Relaxed crystal structures

LaMn2Ge2 (I4/mmm), relaxed in r2SCAN:
{"group": "I4/mmm", "cell": {"a": 4.208, "c": 11.178}, "sites": [["La", "2a", 0, 0, 0], ["Mn", "4d", 0, 0.5, 0.25], ["Ge", "4e", 0, 0, 0.3787]]}

La2Ta17 (I4/mmm), relaxed in r2SCAN:
{"group": "I4/mmm", "cell": {"a": 3.313, "c": 68.477}, "sites": [["Ta", "2a", 0, 0, 0], ["Ta", "4e", 0, 0, 0.4759], ["Ta", "4e", 0, 0, 0.0482], ["Ta", "4e", 0, 0, 0.4277], ["Ta", "4e", 0, 0, 0.0964], ["Ta", "4e", 0, 0, 0.3796], ["Ta", "4e", 0, 0, 0.1448], ["Ta", "4e", 0, 0, 0.3313], ["Ta", "4e", 0, 0, 0.1913], ["La", "4e", 0, 0, 0.2742]]}

LaLu3S4 (I4/mmm), relaxed in r2SCAN:
{"group": "I4/mmm", "cell": {"a": 5.526, "c": 10.978}, "sites": [["La", "2a", 0, 0, 0], ["Lu", "2b", 0, 0, 0.5], ["Lu", "4d", 0, 0.5, 0.25], ["S", "4c", 0, 0.5, 0], ["S", "4e", 0, 0, 0.2606]]}

LaY3S4 (I4/mmm), relaxed in r2SCAN:
{"group": "I4/mmm", "cell": {"a": 5.634, "c": 11.223}, "sites": [["La", "2a", 0, 0, 0], ["Y", "2b", 0, 0, 0.5], ["Y", "4d", 0, 0.5, 0.25], ["S", "4c", 0, 0.5, 0], ["S", "4e", 0, 0, 0.2573]]}

LaNb2Ga4 (I4/mmm), no spin, relaxed in r2SCAN:
{"group": "I4/mmm", "cell": {"a": 6.872, "c": 5.611}, "sites": [["La", "2a", 0, 0, 0], ["Nb", "4d", 0, 0.5, 0.25], ["Ga", "8h", 0.3078, 0.3078, 0]]}

LaLu4S5 (I4/mmm), no spin, relaxed in r2SCAN:
{"group": "I4/mmm", "cell": {"a": 3.888, "c": 27.307}, "sites": [["La", "2a", 0, 0, 0], ["S", "2b", 0, 0, 0.5], ["S", "4e", 0, 0, 0.106], ["Lu", "4e", 0, 0, 0.4003], ["Lu", "4e", 0, 0, 0.2031], ["S", "4e", 0, 0, 0.3011]]}

LaLu2Y2S5 (I4/mmm), relaxed in r2SCAN:
{"group": "I4/mmm", "cell": {"a": 3.931, "c": 27.623}, "sites": [["La", "2a", 0, 0, 0], ["S", "2b", 0, 0, 0.5], ["S", "4e", 0, 0, 0.1055], ["Y", "4e", 0, 0, 0.3986], ["Lu", "4e", 0, 0, 0.2012], ["S", "4e", 0, 0, 0.2981]]}
